Relaxed structures from a DFT study of these cases:
- W in place of one Zr atom 1.1 Å below the Si-terminated ZrSi2(021) surface; axes c < a < b
- W in place of one Zr atom 4.3 Å below the Si-terminated ZrSi2(021) surface; axes c < a < b
- W in place of one Zr atom 4.6 Å below the Si-terminated ZrSi2(021) surface; axes c < a < b

They can include metastable forms, forms that only their symmetry keeps from distorting, and reference structures, such as a clean host or a free molecule. Many lattices were held, and may come from another functional. Learned potentials proposed many of the starting structures, and made any amorphous part.

A slab (32 Si, 1 W and 15 Zr atoms), relaxed in rev-vdW-DF2 with the first 16 atoms held:
48
Lattice="8.4584 0 0 -1.6152 7.2137 0 0 0 25.7" pbc="T T F"
Si 7.926 1.775 5.5
Si 7.119 5.381 5.5
Si 4.59 1.028 5.852
Si 3.782 4.634 5.852
Zr 1.922 0.43 6.544
Zr 1.115 4.037 6.544
Zr 6.049 3.248 6.8
Zr 5.241 6.855 6.8
Si 3.381 2.651 7.493
Si 2.574 6.258 7.493
Si 0.045 1.904 7.844
Si -0.763 5.511 7.844
Si 6.331 1.417 8.789
Si 5.524 5.024 8.789
Si 2.995 0.67 9.141
Si 2.187 4.277 9.141
Zr 0.323 0.071 9.847
Zr -0.484 3.681 9.844
Zr 4.462 2.894 10.146
Zr 3.656 6.501 10.144
Si 1.803 2.299 10.779
Si 0.994 5.908 10.792
Si 6.897 1.546 11.136
Si 6.089 5.152 11.136
Si 4.766 1.062 12.141
Si 3.953 4.682 12.138
Si 1.394 0.309 12.446
Si 0.586 3.925 12.444
Zr 6.373 3.327 13.121
Zr 5.567 6.927 13.127
Zr 2.872 2.54 13.378
Zr 2.058 6.147 13.426
Si 0.2 1.947 14.042
Si -0.608 5.546 14.086
Si 5.357 1.207 14.52
Si 4.549 4.809 14.519
Si 3.12 0.741 15.391
Si 2.342 4.276 15.391
Si 7.435 3.562 15.804
Si 6.615 7.161 15.787
W 1.235 2.172 16.344
Zr 4.706 2.951 16.468
Zr 3.9 6.558 16.5
Zr 0.467 5.786 16.669
Si 7.312 1.62 17.323
Si 6.318 5.226 17.336
Si 3.215 0.928 17.738
Si 2.492 4.134 17.733

A slab (32 Si, 1 W and 15 Zr atoms), relaxed in rev-vdW-DF2 with the first 16 atoms held:
48
Lattice="8.4584 0 0 -1.6152 7.2137 0 0 0 25.7" pbc="T T F"
Si 7.926 1.775 5.5
Si 7.119 5.381 5.5
Si 4.59 1.028 5.852
Si 3.782 4.634 5.852
Zr 1.922 0.43 6.544
Zr 1.115 4.037 6.544
Zr 6.049 3.248 6.8
Zr 5.241 6.855 6.8
Si 3.381 2.651 7.493
Si 2.574 6.258 7.493
Si 0.045 1.904 7.844
Si -0.763 5.511 7.844
Si 6.331 1.417 8.789
Si 5.524 5.024 8.789
Si 2.995 0.67 9.141
Si 2.187 4.277 9.141
Zr 0.327 0.078 9.847
Zr -0.477 3.675 9.847
Zr 4.454 2.894 10.138
Zr 3.635 6.495 10.171
Si 1.801 2.298 10.802
Si 0.988 5.905 10.77
Si 6.856 1.546 11.117
Si 6.064 5.138 11.119
Si 4.689 1.115 12.155
Si 3.92 4.605 12.157
Si 1.394 0.339 12.441
Si 0.614 3.901 12.44
Zr 6.393 3.32 13.083
Zr 5.561 6.934 13.078
W 2.765 2.514 13.329
Zr 2.047 6.144 13.366
Si 0.217 1.944 14.048
Si -0.618 5.549 14.046
Si 5.436 1.231 14.495
Si 4.641 4.818 14.498
Si 3.174 0.773 15.268
Si 2.399 4.265 15.269
Si 7.402 3.558 15.813
Si 6.581 7.16 15.798
Zr 4.689 2.95 16.409
Zr 3.857 6.548 16.377
Zr 0.476 5.787 16.546
Zr 1.245 2.172 16.586
Si 7.1 1.581 17.31
Si 6.3 5.209 17.309
Si 3.392 0.777 17.624
Si 2.596 4.358 17.626

A slab (32 Si, 1 W and 15 Zr atoms), relaxed in rev-vdW-DF2 with the first 16 atoms held:
48
Lattice="8.4584 0 0 -1.6152 7.2137 0 0 0 25.7" pbc="T T F"
Si 7.926 1.775 5.5
Si 7.119 5.381 5.5
Si 4.59 1.028 5.852
Si 3.782 4.634 5.852
Zr 1.922 0.43 6.544
Zr 1.115 4.037 6.544
Zr 6.049 3.248 6.8
Zr 5.241 6.855 6.8
Si 3.381 2.651 7.493
Si 2.574 6.258 7.493
Si 0.045 1.904 7.844
Si -0.763 5.511 7.844
Si 6.331 1.417 8.789
Si 5.524 5.024 8.789
Si 2.995 0.67 9.141
Si 2.187 4.277 9.141
Zr -0.484 3.68 9.834
Zr 0.31 0.068 9.855
Zr 4.463 2.895 10.155
Zr 3.66 6.503 10.158
Si 1.78 2.293 10.773
Si 0.983 5.906 10.773
Si 6.895 1.59 11.162
Si 6.11 5.111 11.162
Si 4.749 1.091 12.123
Si 3.962 4.651 12.129
Si 1.38 0.306 12.425
Si 0.55 3.912 12.427
W 6.464 3.343 13.087
Zr 5.571 6.928 13.087
Zr 2.842 2.539 13.371
Zr 2.067 6.14 13.381
Si 0.151 1.951 14.032
Si -0.635 5.518 14.031
Si 5.434 1.286 14.457
Si 4.674 4.769 14.465
Si 3.224 0.732 15.349
Si 2.443 4.322 15.355
Si 7.392 3.547 15.726
Si 6.588 7.163 15.785
Zr 3.901 6.563 16.37
Zr 4.681 2.942 16.451
Zr 1.264 2.181 16.563
Zr 0.455 5.772 16.558
Si 7.107 1.612 17.268
Si 6.311 5.167 17.263
Si 3.41 0.749 17.682
Si 2.601 4.386 17.689
